Relaxed crystal structures

Zr4Ir4As4H (Pm), no spin, relaxed in r2SCAN:
{"group": "Pm", "cell": {"a": 6.636, "b": 3.998, "c": 7.64, "beta": 90.37}, "sites": [["Zr", "1a", 0, 0, 0], ["Zr", "1a", 0.4985, 0, 0.8731], ["Zr", "1b", 0.0469, 0.5, 0.3636], ["Zr", "1b", 0.5496, 0.5, 0.5114], ["Ir", "1a", 0.3794, 0, 0.264], ["Ir", "1a", 0.8808, 0, 0.6079], ["Ir", "1b", 0.1684, 0.5, 0.7458], ["Ir", "1b", 0.6544, 0.5, 0.1302], ["As", "1a", 0.2535, 0, 0.5654], ["As", "1a", 0.7671, 0, 0.2954], ["As", "1b", 0.2806, 0.5, 0.0652], ["As", "1b", 0.785, 0.5, 0.8216], ["H", "1a", 0.6155, 0, 0.6219]]}

NbGeAs (Pnma), relaxed in r2SCAN:
{"group": "Pnma", "cell": {"a": 6.552, "b": 3.569, "c": 8.747}, "sites": [["Nb", "4c", 0.2379, 0.25, 0.3333], ["As", "4c", 0.0814, 0.25, 0.6378], ["Ge", "4c", 0.1239, 0.25, 0.0399]]}

TaSiAs (Pnma), relaxed in r2SCAN:
{"group": "Pnma", "cell": {"a": 6.398, "b": 3.503, "c": 8.617}, "sites": [["Ta", "4c", 0.2416, 0.25, 0.3325], ["As", "4c", 0.0861, 0.25, 0.6342], ["Si", "4c", 0.1178, 0.25, 0.0378]]}

TiAs2 (Pnma), relaxed in r2SCAN:
{"group": "Pnma", "cell": {"a": 6.599, "b": 3.567, "c": 8.589}, "sites": [["Ti", "4c", 0.2358, 0.25, 0.3375], ["As", "4c", 0.074, 0.25, 0.6452], ["As", "4c", 0.1269, 0.25, 0.0433]]}

HfAs2 (Pnnm), relaxed in r2SCAN:
{"group": "Pnnm", "cell": {"a": 9.294, "b": 13.794, "c": 3.598}, "sites": [["Hf", "4g", 0.0127, 0.2486, 0], ["Hf", "4g", 0.1735, 0.9944, 0], ["As", "4g", 0.1094, 0.442, 0], ["As", "4g", 0.2807, 0.8066, 0], ["As", "4g", 0.3228, 0.1693, 0], ["As", "4g", 0.4912, 0.6016, 0]]}
